Relaxed structures from a DFT study of an adlayer of NH on Si/Ti-terminated Ti5Si3(0001)

They can include metastable forms and reference structures, such as a clean host or a free molecule. Learned potentials proposed many of the starting structures, and made any amorphous part.

A slab (HNSi36Ti54, net moment 2.8 μB), relaxed in rev-vdW-DF2 with the first 48 atoms held:
92
Lattice="12.894 0 0 -6.447 11.1665 0 0 0 25" pbc="T T F"
Si 6.447 0.807 6
Si 2.525 1.458 6
Si 10.369 1.458 6
Ti 0 1.858 6
Ti 4.838 2.793 6
Ti 8.056 2.793 6
Si 0 4.529 6
Si 3.922 5.18 6
Si 8.972 5.18 6
Ti 6.447 5.58 6
Ti -1.609 6.515 6
Ti 1.609 6.515 6
Si 6.447 8.251 6
Si -2.525 8.902 6
Si 2.525 8.902 6
Ti 0 9.303 6
Ti -4.838 10.237 6
Ti 4.838 10.237 6
Ti 4.298 0 7.276
Ti 8.596 0 7.276
Ti -2.149 3.722 7.276
Ti 2.149 3.722 7.276
Ti -4.298 7.444 7.276
Ti 4.298 7.444 7.276
Ti 1.609 0.929 8.552
Ti 11.285 0.929 8.552
Ti 6.447 1.864 8.552
Si 3.922 2.264 8.552
Si 8.972 2.264 8.552
Si 0 2.915 8.552
Ti 4.838 4.651 8.552
Ti 8.056 4.651 8.552
Ti 0 5.586 8.552
Si -2.525 5.987 8.552
Si 2.525 5.987 8.552
Si 6.447 6.637 8.552
Ti -1.609 8.373 8.552
Ti 1.609 8.373 8.552
Ti 6.447 9.308 8.552
Si -3.922 9.709 8.552
Si 3.922 9.709 8.552
Si 0 10.36 8.552
Ti 4.298 0 9.829
Ti 8.596 0 9.829
Ti -2.149 3.722 9.829
Ti 2.149 3.722 9.829
Ti -4.298 7.444 9.829
Ti 4.298 7.444 9.829
Ti 0 1.818 11.042
Ti -4.872 10.258 11.042
Ti 4.872 10.258 11.042
Si 6.447 0.787 11.067
Si 2.557 1.476 11.132
Si 10.336 1.477 11.133
Ti 4.869 2.811 11.082
Ti 8.024 2.812 11.082
Si 0 4.477 11.133
Si 3.905 5.19 11.067
Si 8.989 5.19 11.067
Ti 6.447 5.545 11.082
Ti -1.586 6.529 11.086
Ti 1.586 6.528 11.085
Si 6.447 8.214 11.132
Si -2.571 8.929 11.133
Si 2.57 8.928 11.133
Ti 0 9.276 11.086
Ti 4.365 0.039 12.534
Ti 8.528 0.037 12.533
Ti 2.217 3.76 12.533
Ti 10.679 3.762 12.533
Ti 4.299 7.367 12.533
Ti 8.596 7.366 12.534
Ti 1.523 0.881 13.51
Ti 11.372 0.879 13.509
Ti 6.448 1.847 13.471
Si 0.001 3.011 13.478
Ti 4.824 4.659 13.47
Ti 8.072 4.659 13.471
Ti 0.001 5.626 13.482
Ti -1.575 8.354 13.484
Ti 1.575 8.353 13.482
Ti 6.446 9.407 13.51
Si -3.837 9.66 13.476
Si 3.839 9.66 13.478
Si 3.948 2.28 13.691
Si 8.948 2.278 13.687
Si -2.485 6.01 13.738
Si 2.486 6.009 13.736
Si 6.447 6.607 13.691
Si 0 10.314 13.738
N -6.444 11.164 14.511
H 0.002 -0.001 15.544

A slab (HNSi36Ti54, net moment 2.9 μB), relaxed in rev-vdW-DF2 with the first 48 atoms held:
92
Lattice="12.894 0 0 -6.447 11.1665 0 0 0 25" pbc="T T F"
Si 6.447 0.807 6
Si 2.525 1.458 6
Si 10.369 1.458 6
Ti 0 1.858 6
Ti 4.838 2.793 6
Ti 8.056 2.793 6
Si 0 4.529 6
Si 3.922 5.18 6
Si 8.972 5.18 6
Ti 6.447 5.58 6
Ti -1.609 6.515 6
Ti 1.609 6.515 6
Si 6.447 8.251 6
Si -2.525 8.902 6
Si 2.525 8.902 6
Ti 0 9.303 6
Ti -4.838 10.237 6
Ti 4.838 10.237 6
Ti 4.298 0 7.276
Ti 8.596 0 7.276
Ti -2.149 3.722 7.276
Ti 2.149 3.722 7.276
Ti -4.298 7.444 7.276
Ti 4.298 7.444 7.276
Ti 1.609 0.929 8.552
Ti 11.285 0.929 8.552
Ti 6.447 1.864 8.552
Si 3.922 2.264 8.552
Si 8.972 2.264 8.552
Si 0 2.915 8.552
Ti 4.838 4.651 8.552
Ti 8.056 4.651 8.552
Ti 0 5.586 8.552
Si -2.525 5.987 8.552
Si 2.525 5.987 8.552
Si 6.447 6.637 8.552
Ti -1.609 8.373 8.552
Ti 1.609 8.373 8.552
Ti 6.447 9.308 8.552
Si -3.922 9.709 8.552
Si 3.922 9.709 8.552
Si 0 10.36 8.552
Ti 4.298 0 9.829
Ti 8.596 0 9.829
Ti -2.149 3.722 9.829
Ti 2.149 3.722 9.829
Ti -4.298 7.444 9.829
Ti 4.298 7.444 9.829
Si 6.444 0.773 11.09
Si 2.552 1.473 11.097
Si 10.337 1.483 11.093
Ti 0 1.826 11.058
Ti 4.863 2.808 11.081
Ti 8.023 2.809 11.08
Si -0.003 4.488 11.101
Si 3.891 5.194 11.09
Si 8.992 5.192 11.075
Ti 6.444 5.544 11.08
Ti -1.583 6.53 11.094
Ti 1.578 6.521 11.078
Si 6.452 8.211 11.092
Si -2.562 8.92 11.101
Si 2.547 8.915 11.099
Ti -0.01 9.273 11.079
Ti -4.866 10.254 11.057
Ti 4.867 10.254 11.087
Ti 4.296 0.012 12.536
Ti 8.587 0.01 12.532
Ti 2.157 3.711 12.536
Ti 10.717 3.76 12.538
Ti 4.304 7.431 12.532
Ti 8.613 7.4 12.538
Ti 1.565 8.346 13.442
Ti 1.603 0.925 13.478
Ti 11.256 0.929 13.502
Ti 6.442 1.85 13.467
Ti 4.824 4.652 13.466
Ti 8.061 4.653 13.463
Ti 0.003 5.58 13.477
Ti -1.613 8.379 13.475
Ti 6.433 9.283 13.503
Si -0.021 2.894 13.617
Si -3.95 9.701 13.615
Si 3.896 9.694 13.634
Si 3.944 2.276 13.685
Si 8.937 2.286 13.669
Si -2.48 6.012 13.724
Si 2.496 5.997 13.673
Si 6.449 6.595 13.672
Si -0.004 10.327 13.676
N 5.331 10.521 14.648
H 5.301 10.505 15.676

A slab (H3N3Si36Ti54, net moment 1.2 μB), relaxed in rev-vdW-DF2 with the first 48 atoms held:
96
Lattice="12.894 0 0 -6.447 11.1665 0 0 0 25" pbc="T T F"
Si 6.447 0.807 6
Si 2.525 1.458 6
Si 10.369 1.458 6
Ti 0 1.858 6
Ti 4.838 2.793 6
Ti 8.056 2.793 6
Si 0 4.529 6
Si 3.922 5.18 6
Si 8.972 5.18 6
Ti 6.447 5.58 6
Ti -1.609 6.515 6
Ti 1.609 6.515 6
Si 6.447 8.251 6
Si -2.525 8.902 6
Si 2.525 8.902 6
Ti 0 9.303 6
Ti -4.838 10.237 6
Ti 4.838 10.237 6
Ti 4.298 0 7.276
Ti 8.596 0 7.276
Ti -2.149 3.722 7.276
Ti 2.149 3.722 7.276
Ti -4.298 7.444 7.276
Ti 4.298 7.444 7.276
Ti 1.609 0.929 8.552
Ti 11.285 0.929 8.552
Ti 6.447 1.864 8.552
Si 3.922 2.264 8.552
Si 8.972 2.264 8.552
Si 0 2.915 8.552
Ti 4.838 4.651 8.552
Ti 8.056 4.651 8.552
Ti 0 5.586 8.552
Si -2.525 5.987 8.552
Si 2.525 5.987 8.552
Si 6.447 6.637 8.552
Ti -1.609 8.373 8.552
Ti 1.609 8.373 8.552
Ti 6.447 9.308 8.552
Si -3.922 9.709 8.552
Si 3.922 9.709 8.552
Si 0 10.36 8.552
Ti 4.298 0 9.829
Ti 8.596 0 9.829
Ti -2.149 3.722 9.829
Ti 2.149 3.722 9.829
Ti -4.298 7.444 9.829
Ti 4.298 7.444 9.829
Si 6.444 0.775 11.12
Si 2.55 1.475 11.117
Ti -0.01 1.831 11.066
Ti 4.857 2.816 11.067
Ti 8.03 2.808 11.056
Si -0.003 4.497 11.121
Si 8.996 5.197 11.116
Ti 6.437 5.553 11.066
Ti -1.59 6.537 11.067
Ti 1.583 6.53 11.056
Si 6.444 8.22 11.12
Si 2.55 8.919 11.116
Ti -0.01 9.275 11.066
Ti -4.863 10.252 11.056
Ti 4.857 10.26 11.067
Si 10.325 1.483 11.174
Si 3.878 5.205 11.174
Si -2.568 8.927 11.173
Ti 4.3 0.023 12.507
Ti -2.148 3.745 12.507
Ti 2.132 3.707 12.507
Ti 8.579 7.429 12.508
Ti 4.3 7.468 12.507
Ti 2.132 11.152 12.507
Ti 1.511 0.9 13.519
Ti 6.423 1.966 13.522
Si 9.082 2.2 13.501
Ti 7.958 4.622 13.519
Ti -0.024 5.688 13.522
Si 2.635 5.922 13.501
Ti 1.512 8.344 13.52
Ti 6.423 9.41 13.522
Si -3.812 9.645 13.501
Ti 11.404 0.859 13.553
Si 3.862 2.242 13.581
Si -0.011 2.982 13.575
Ti 4.957 4.581 13.554
Si -2.585 5.964 13.582
Si 6.436 6.704 13.576
Ti -1.49 8.303 13.553
Si 3.862 9.686 13.582
Si -0.011 10.427 13.575
N 6.548 3.668 14.559
N 0.101 7.393 14.56
N -6.347 11.114 14.559
H 6.543 3.67 15.592
H 0.091 7.393 15.592
H -6.353 11.115 15.592

A slab (H3N3Si36Ti54, net moment 1 μB), relaxed in rev-vdW-DF2 with the first 48 atoms held:
96
Lattice="12.894 0 0 -6.447 11.1665 0 0 0 25" pbc="T T F"
Si 6.447 0.807 6
Si 2.525 1.458 6
Si 10.369 1.458 6
Ti 0 1.858 6
Ti 4.838 2.793 6
Ti 8.056 2.793 6
Si 0 4.529 6
Si 3.922 5.18 6
Si 8.972 5.18 6
Ti 6.447 5.58 6
Ti -1.609 6.515 6
Ti 1.609 6.515 6
Si 6.447 8.251 6
Si -2.525 8.902 6
Si 2.525 8.902 6
Ti 0 9.303 6
Ti -4.838 10.237 6
Ti 4.838 10.237 6
Ti 4.298 0 7.276
Ti 8.596 0 7.276
Ti -2.149 3.722 7.276
Ti 2.149 3.722 7.276
Ti -4.298 7.444 7.276
Ti 4.298 7.444 7.276
Ti 1.609 0.929 8.552
Ti 11.285 0.929 8.552
Ti 6.447 1.864 8.552
Si 3.922 2.264 8.552
Si 8.972 2.264 8.552
Si 0 2.915 8.552
Ti 4.838 4.651 8.552
Ti 8.056 4.651 8.552
Ti 0 5.586 8.552
Si -2.525 5.987 8.552
Si 2.525 5.987 8.552
Si 6.447 6.637 8.552
Ti -1.609 8.373 8.552
Ti 1.609 8.373 8.552
Ti 6.447 9.308 8.552
Si -3.922 9.709 8.552
Si 3.922 9.709 8.552
Si 0 10.36 8.552
Ti 4.298 0 9.829
Ti 8.596 0 9.829
Ti -2.149 3.722 9.829
Ti 2.149 3.722 9.829
Ti -4.298 7.444 9.829
Ti 4.298 7.444 9.829
Ti 4.869 2.812 11.045
Ti 6.445 5.545 11.05
Si 2.564 1.48 11.121
Si 10.338 1.485 11.101
Ti 0.005 1.836 11.078
Ti 8.026 2.809 11.051
Si -0.002 4.516 11.082
Ti -1.585 6.529 11.057
Ti 1.574 6.532 11.059
Si 6.455 8.209 11.102
Si -2.538 8.906 11.082
Si 2.537 8.91 11.11
Ti -0.004 9.265 11.059
Ti -4.854 10.252 11.078
Ti 4.863 10.251 11.109
Si 6.444 0.752 11.172
Si 3.872 5.206 11.172
Si 9.012 5.203 11.171
Ti -2.073 3.717 12.514
Ti 2.055 3.701 12.518
Ti -4.263 7.511 12.514
Ti 4.302 7.508 12.511
Ti -2.213 11.095 12.518
Ti 2.205 11.14 12.511
Ti 1.573 0.908 13.498
Ti 11.281 0.915 13.517
Ti 6.444 1.977 13.527
Si 3.834 2.213 13.484
Si 9.032 2.249 13.513
Ti 4.932 4.591 13.527
Ti 7.943 4.584 13.541
Ti -0.004 5.692 13.501
Si -2.614 5.934 13.53
Si 2.618 5.936 13.508
Si 6.464 6.698 13.51
Ti -1.52 8.319 13.5
Ti 1.524 8.324 13.543
Ti 6.433 9.312 13.518
Si 0.002 10.465 13.509
Si -0.018 2.874 13.74
Si -3.966 9.713 13.741
Si 3.894 9.693 13.708
N -0.002 7.443 14.518
N 6.424 3.711 14.569
N 5.319 10.514 14.697
H 6.428 3.712 15.601
H -0.013 7.437 15.551
H 5.297 10.502 15.724

A slab (H4N4Si36Ti54, net moment 1.2 μB), relaxed in rev-vdW-DF2 with the first 48 atoms held:
98
Lattice="12.894 0 0 -6.447 11.1665 0 0 0 25" pbc="T T F"
Si 6.447 0.807 6
Si 2.525 1.458 6
Si 10.369 1.458 6
Ti 0 1.858 6
Ti 4.838 2.793 6
Ti 8.056 2.793 6
Si 0 4.529 6
Si 3.922 5.18 6
Si 8.972 5.18 6
Ti 6.447 5.58 6
Ti -1.609 6.515 6
Ti 1.609 6.515 6
Si 6.447 8.251 6
Si -2.525 8.902 6
Si 2.525 8.902 6
Ti 0 9.303 6
Ti -4.838 10.237 6
Ti 4.838 10.237 6
Ti 4.298 0 7.276
Ti 8.596 0 7.276
Ti -2.149 3.722 7.276
Ti 2.149 3.722 7.276
Ti -4.298 7.444 7.276
Ti 4.298 7.444 7.276
Ti 1.609 0.929 8.552
Ti 11.285 0.929 8.552
Ti 6.447 1.864 8.552
Si 3.922 2.264 8.552
Si 8.972 2.264 8.552
Si 0 2.915 8.552
Ti 4.838 4.651 8.552
Ti 8.056 4.651 8.552
Ti 0 5.586 8.552
Si -2.525 5.987 8.552
Si 2.525 5.987 8.552
Si 6.447 6.637 8.552
Ti -1.609 8.373 8.552
Ti 1.609 8.373 8.552
Ti 6.447 9.308 8.552
Si -3.922 9.709 8.552
Si 3.922 9.709 8.552
Si 0 10.36 8.552
Ti 4.298 0 9.829
Ti 8.596 0 9.829
Ti -2.149 3.722 9.829
Ti 2.149 3.722 9.829
Ti -4.298 7.444 9.829
Ti 4.298 7.444 9.829
Ti 1.576 6.528 11.045
Ti -0.007 9.267 11.045
Si 6.442 0.762 11.108
Si 2.546 1.47 11.08
Si 10.366 1.462 11.106
Ti 0.011 1.829 11.059
Ti 4.87 2.812 11.073
Ti 8.048 2.786 11.123
Si 3.881 5.198 11.107
Si 9.003 5.197 11.122
Ti 6.436 5.577 11.123
Ti -1.58 6.533 11.069
Si 6.449 8.247 11.106
Si 2.551 8.917 11.133
Ti 4.851 10.245 11.066
Ti -4.859 10.263 11.059
Si 0.004 4.483 11.155
Si -2.564 8.929 11.158
Ti 8.603 0.022 12.483
Ti 4.266 0.076 12.513
Ti 2.198 3.657 12.513
Ti 10.734 3.701 12.499
Ti 4.322 7.438 12.484
Ti 8.57 7.444 12.5
Ti 1.536 0.889 13.512
Ti 11.387 0.869 13.525
Ti 6.502 1.855 13.545
Si 0.011 3.01 13.534
Ti 4.858 4.701 13.544
Ti -0.014 5.696 13.527
Si -2.625 5.929 13.545
Si 2.573 5.938 13.504
Ti -1.519 8.306 13.527
Ti 1.5 8.312 13.506
Ti 6.443 9.422 13.528
Si -3.832 9.668 13.53
Si 3.842 9.662 13.543
Si -0.018 10.425 13.505
Ti 7.959 4.594 13.565
Si 9.077 2.216 13.671
Si 3.991 2.304 13.715
Si 6.457 6.75 13.675
N 0.039 0.014 14.523
N -0.016 7.431 14.554
N 7.762 2.86 14.742
N 6.36 5.286 14.742
H 0.023 0.006 15.556
H 0.005 7.442 15.586
H 7.794 2.865 15.767
H 6.375 5.312 15.767

A slab (H4N4Si36Ti54, net moment 1.1 μB), relaxed in rev-vdW-DF2 with the first 48 atoms held:
98
Lattice="12.894 0 0 -6.447 11.1665 0 0 0 25" pbc="T T F"
Si 6.447 0.807 6
Si 2.525 1.458 6
Si 10.369 1.458 6
Ti 0 1.858 6
Ti 4.838 2.793 6
Ti 8.056 2.793 6
Si 0 4.529 6
Si 3.922 5.18 6
Si 8.972 5.18 6
Ti 6.447 5.58 6
Ti -1.609 6.515 6
Ti 1.609 6.515 6
Si 6.447 8.251 6
Si -2.525 8.902 6
Si 2.525 8.902 6
Ti 0 9.303 6
Ti -4.838 10.237 6
Ti 4.838 10.237 6
Ti 4.298 0 7.276
Ti 8.596 0 7.276
Ti -2.149 3.722 7.276
Ti 2.149 3.722 7.276
Ti -4.298 7.444 7.276
Ti 4.298 7.444 7.276
Ti 1.609 0.929 8.552
Ti 11.285 0.929 8.552
Ti 6.447 1.864 8.552
Si 3.922 2.264 8.552
Si 8.972 2.264 8.552
Si 0 2.915 8.552
Ti 4.838 4.651 8.552
Ti 8.056 4.651 8.552
Ti 0 5.586 8.552
Si -2.525 5.987 8.552
Si 2.525 5.987 8.552
Si 6.447 6.637 8.552
Ti -1.609 8.373 8.552
Ti 1.609 8.373 8.552
Ti 6.447 9.308 8.552
Si -3.922 9.709 8.552
Si 3.922 9.709 8.552
Si 0 10.36 8.552
Ti 4.298 0 9.829
Ti 8.596 0 9.829
Ti -2.149 3.722 9.829
Ti 2.149 3.722 9.829
Ti -4.298 7.444 9.829
Ti 4.298 7.444 9.829
Ti 0.013 1.812 11.046
Ti -1.578 6.532 11.04
Ti -0.003 9.268 11.009
Ti 4.877 10.236 11.037
Si 10.369 1.443 11.069
Si 2.555 1.472 11.101
Ti 4.855 2.816 11.066
Ti 8.057 2.797 11.143
Si 9.017 5.195 11.123
Ti 6.446 5.537 11.058
Ti 1.582 6.534 11.059
Si 6.449 8.204 11.113
Ti -4.869 10.249 11.064
Si 6.455 0.776 11.158
Si -0.006 4.475 11.154
Si 3.88 5.208 11.161
Si -2.568 8.925 11.175
Si 2.561 8.947 11.163
Ti 4.283 0.045 12.508
Ti 10.691 3.616 12.52
Ti 2.169 3.696 12.502
Ti 8.576 7.434 12.507
Ti 4.3 7.46 12.506
Ti 8.608 0.14 12.587
Ti 11.52 0.835 13.439
Si -0.04 10.308 13.417
Ti 1.539 0.917 13.521
Si 0.015 2.989 13.533
Ti 4.97 4.598 13.538
Ti 7.945 4.678 13.485
Ti -0.016 5.662 13.527
Si -2.572 5.918 13.487
Si 2.636 5.918 13.492
Ti -1.477 8.248 13.54
Ti 1.491 8.327 13.525
Ti 6.428 9.389 13.501
Si -3.772 9.624 13.5
Si 3.847 9.689 13.527
Ti 6.412 1.95 13.577
Si 3.865 2.247 13.634
Si 6.43 6.724 13.576
Si 9.173 2.334 13.91
N 8.019 1.155 14.491
N 6.556 3.701 14.534
N -6.28 11.058 14.545
N 0.098 7.343 14.579
H 8.19 0.556 15.3
H 6.579 3.657 15.565
H 0.092 7.348 15.611
H -6.332 11.089 15.575

A slab (H4N4Si36Ti54, net moment 0.9 μB), relaxed in rev-vdW-DF2 with the first 48 atoms held:
98
Lattice="12.894 0 0 -6.447 11.1665 0 0 0 25" pbc="T T F"
Si 6.447 0.807 6
Si 2.525 1.458 6
Si 10.369 1.458 6
Ti 0 1.858 6
Ti 4.838 2.793 6
Ti 8.056 2.793 6
Si 0 4.529 6
Si 3.922 5.18 6
Si 8.972 5.18 6
Ti 6.447 5.58 6
Ti -1.609 6.515 6
Ti 1.609 6.515 6
Si 6.447 8.251 6
Si -2.525 8.902 6
Si 2.525 8.902 6
Ti 0 9.303 6
Ti -4.838 10.237 6
Ti 4.838 10.237 6
Ti 4.298 0 7.276
Ti 8.596 0 7.276
Ti -2.149 3.722 7.276
Ti 2.149 3.722 7.276
Ti -4.298 7.444 7.276
Ti 4.298 7.444 7.276
Ti 1.609 0.929 8.552
Ti 11.285 0.929 8.552
Ti 6.447 1.864 8.552
Si 3.922 2.264 8.552
Si 8.972 2.264 8.552
Si 0 2.915 8.552
Ti 4.838 4.651 8.552
Ti 8.056 4.651 8.552
Ti 0 5.586 8.552
Si -2.525 5.987 8.552
Si 2.525 5.987 8.552
Si 6.447 6.637 8.552
Ti -1.609 8.373 8.552
Ti 1.609 8.373 8.552
Ti 6.447 9.308 8.552
Si -3.922 9.709 8.552
Si 3.922 9.709 8.552
Si 0 10.36 8.552
Ti 4.298 0 9.829
Ti 8.596 0 9.829
Ti -2.149 3.722 9.829
Ti 2.149 3.722 9.829
Ti -4.298 7.444 9.829
Ti 4.298 7.444 9.829
Si 6.456 0.761 11.104
Si 2.534 1.463 11.097
Si 10.341 1.466 11.073
Ti -0.019 1.849 11.114
Ti 4.866 2.81 11.112
Ti 8.032 2.806 11.06
Si 0.002 4.515 11.121
Si 3.887 5.211 11.105
Si 9.001 5.197 11.099
Ti 6.446 5.553 11.061
Ti -1.591 6.526 11.057
Ti 1.589 6.544 11.055
Si 6.44 8.223 11.073
Si -2.537 8.911 11.121
Si 2.56 8.923 11.112
Ti 0.014 9.271 11.055
Ti -4.856 10.226 11.114
Ti 4.875 10.259 11.071
Ti 4.293 0.035 12.502
Ti 2.176 3.7 12.502
Ti 10.711 3.681 12.489
Ti 8.542 7.434 12.489
Ti 4.322 7.49 12.52
Ti 2.2 11.164 12.52
Ti 11.27 0.995 13.535
Ti 6.415 1.874 13.502
Ti 4.831 4.618 13.502
Ti 8.024 4.632 13.47
Ti -0.001 5.694 13.517
Si -2.608 5.939 13.518
Si 2.594 5.965 13.522
Ti -1.516 8.319 13.517
Ti 1.524 8.324 13.514
Ti 6.497 9.261 13.537
Si 0.016 10.429 13.523
Ti 1.517 0.876 13.559
Si 0.007 3.03 13.633
Si -3.819 9.658 13.631
Si 3.877 2.238 13.674
Si 8.923 2.261 13.663
Si 6.42 6.596 13.665
Si 3.976 9.74 13.667
N 0.013 7.451 14.518
N -0.097 1.557 14.705
N 5.297 3.058 14.695
N -5.145 10.303 14.705
H -0.005 7.439 15.551
H -0.085 1.571 15.731
H 5.263 3.039 15.721
H -5.125 10.305 15.731

A slab (H4N4Si36Ti54, net moment 1.2 μB), relaxed in rev-vdW-DF2 with the first 48 atoms held:
98
Lattice="12.894 0 0 -6.447 11.1665 0 0 0 25" pbc="T T F"
Si 6.447 0.807 6
Si 2.525 1.458 6
Si 10.369 1.458 6
Ti 0 1.858 6
Ti 4.838 2.793 6
Ti 8.056 2.793 6
Si 0 4.529 6
Si 3.922 5.18 6
Si 8.972 5.18 6
Ti 6.447 5.58 6
Ti -1.609 6.515 6
Ti 1.609 6.515 6
Si 6.447 8.251 6
Si -2.525 8.902 6
Si 2.525 8.902 6
Ti 0 9.303 6
Ti -4.838 10.237 6
Ti 4.838 10.237 6
Ti 4.298 0 7.276
Ti 8.596 0 7.276
Ti -2.149 3.722 7.276
Ti 2.149 3.722 7.276
Ti -4.298 7.444 7.276
Ti 4.298 7.444 7.276
Ti 1.609 0.929 8.552
Ti 11.285 0.929 8.552
Ti 6.447 1.864 8.552
Si 3.922 2.264 8.552
Si 8.972 2.264 8.552
Si 0 2.915 8.552
Ti 4.838 4.651 8.552
Ti 8.056 4.651 8.552
Ti 0 5.586 8.552
Si -2.525 5.987 8.552
Si 2.525 5.987 8.552
Si 6.447 6.637 8.552
Ti -1.609 8.373 8.552
Ti 1.609 8.373 8.552
Ti 6.447 9.308 8.552
Si -3.922 9.709 8.552
Si 3.922 9.709 8.552
Si 0 10.36 8.552
Ti 4.298 0 9.829
Ti 8.596 0 9.829
Ti -2.149 3.722 9.829
Ti 2.149 3.722 9.829
Ti -4.298 7.444 9.829
Ti 4.298 7.444 9.829
Ti -1.571 6.522 11.049
Si 6.448 0.763 11.125
Si 10.334 1.474 11.118
Ti 0.006 1.812 11.063
Ti 4.883 2.804 11.052
Ti 8.03 2.813 11.067
Si 3.931 5.193 11.149
Ti 6.469 5.58 11.061
Ti 1.612 6.494 11.112
Si 6.452 8.244 11.112
Si -2.553 8.898 11.083
Ti -0.004 9.264 11.069
Ti 4.841 10.247 11.051
Ti -4.851 10.267 11.07
Si 2.58 1.501 11.187
Si 0.006 4.465 11.179
Si 9.013 5.212 11.16
Si 2.538 8.907 11.155
Ti 8.582 0 12.501
Ti 10.721 3.704 12.509
Ti 4.332 7.47 12.453
Ti 8.562 7.493 12.502
Ti -2.148 11.073 12.471
Ti 2.207 3.805 12.585
Si 3.863 2.099 13.416
Ti 11.35 0.875 13.517
Ti 6.453 1.969 13.525
Si 0.014 3.085 13.492
Ti 7.944 4.593 13.525
Ti -0.058 5.769 13.501
Si -2.654 5.947 13.48
Ti -1.567 8.35 13.526
Ti 6.431 9.468 13.53
Si 3.849 9.678 13.537
Ti 1.526 0.873 13.554
Si 9.026 2.218 13.572
Ti 4.917 4.591 13.644
Si 6.437 6.723 13.595
Ti 1.446 8.365 13.561
Si -3.902 9.697 13.622
Si -0.011 10.468 13.58
Si 2.566 6.182 13.652
N 3.108 4.68 14.425
N -0.033 0.137 14.57
N 6.428 3.679 14.578
N -0.131 7.475 14.575
H 2.655 4.27 15.243
H -0.039 0.077 15.601
H 6.5 3.711 15.607
H -0.099 7.454 15.606

A slab (H6N6Si36Ti54, net moment 0.9 μB), relaxed in rev-vdW-DF2 with the first 48 atoms held:
102
Lattice="12.894 0 0 -6.447 11.1665 0 0 0 25" pbc="T T F"
Si 6.447 0.807 6
Si 2.525 1.458 6
Si 10.369 1.458 6
Ti 0 1.858 6
Ti 4.838 2.793 6
Ti 8.056 2.793 6
Si 0 4.529 6
Si 3.922 5.18 6
Si 8.972 5.18 6
Ti 6.447 5.58 6
Ti -1.609 6.515 6
Ti 1.609 6.515 6
Si 6.447 8.251 6
Si -2.525 8.902 6
Si 2.525 8.902 6
Ti 0 9.303 6
Ti -4.838 10.237 6
Ti 4.838 10.237 6
Ti 4.298 0 7.276
Ti 8.596 0 7.276
Ti -2.149 3.722 7.276
Ti 2.149 3.722 7.276
Ti -4.298 7.444 7.276
Ti 4.298 7.444 7.276
Ti 1.609 0.929 8.552
Ti 11.285 0.929 8.552
Ti 6.447 1.864 8.552
Si 3.922 2.264 8.552
Si 8.972 2.264 8.552
Si 0 2.915 8.552
Ti 4.838 4.651 8.552
Ti 8.056 4.651 8.552
Ti 0 5.586 8.552
Si -2.525 5.987 8.552
Si 2.525 5.987 8.552
Si 6.447 6.637 8.552
Ti -1.609 8.373 8.552
Ti 1.609 8.373 8.552
Ti 6.447 9.308 8.552
Si -3.922 9.709 8.552
Si 3.922 9.709 8.552
Si 0 10.36 8.552
Ti 4.298 0 9.829
Ti 8.596 0 9.829
Ti -2.149 3.722 9.829
Ti 2.149 3.722 9.829
Ti -4.298 7.444 9.829
Ti 4.298 7.444 9.829
Si 6.451 0.771 11.092
Si 2.526 1.463 11.091
Si 10.334 1.478 11.08
Ti -0.019 1.845 11.12
Ti 4.85 2.787 11.114
Ti 8.014 2.817 11.059
Si -0.002 4.514 11.102
Si 3.898 5.194 11.116
Si 9.005 5.195 11.093
Ti 6.458 5.573 11.114
Ti -1.589 6.522 11.053
Ti 1.596 6.523 11.07
Si 6.443 8.248 11.091
Si -2.529 8.904 11.094
Si 2.537 8.911 11.102
Ti 0.005 9.282 11.053
Ti -4.837 10.237 11.123
Ti 4.84 10.261 11.12
Ti 4.29 0.001 12.463
Ti 8.611 0.032 12.488
Ti 2.136 3.706 12.481
Ti 10.726 3.693 12.488
Ti -4.303 7.452 12.463
Ti 4.305 7.464 12.481
Ti 6.396 1.858 13.523
Ti 4.961 4.58 13.538
Ti 8.035 4.699 13.523
Ti 0.011 5.691 13.502
Si -2.578 5.945 13.525
Si 2.638 5.921 13.546
Ti -1.506 8.314 13.499
Ti 1.524 8.312 13.502
Si 0.01 10.426 13.526
Ti 1.556 0.905 13.585
Ti 11.29 0.926 13.591
Si 3.831 2.223 13.628
Si -0.015 3.032 13.649
Si 6.437 6.738 13.628
Ti 6.441 9.367 13.584
Si -3.819 9.649 13.643
Si 3.814 9.664 13.649
Si 8.927 2.29 13.653
N 0.029 7.427 14.509
N -0.014 1.615 14.735
N 5.134 2.854 14.728
N 6.542 5.295 14.728
N -5.046 10.357 14.732
N 5.041 10.371 14.735
H 0.026 7.429 15.542
H -0.013 1.615 15.759
H 5.085 2.855 15.752
H 6.516 5.337 15.752
H -5.052 10.361 15.757
H 5.041 10.37 15.759
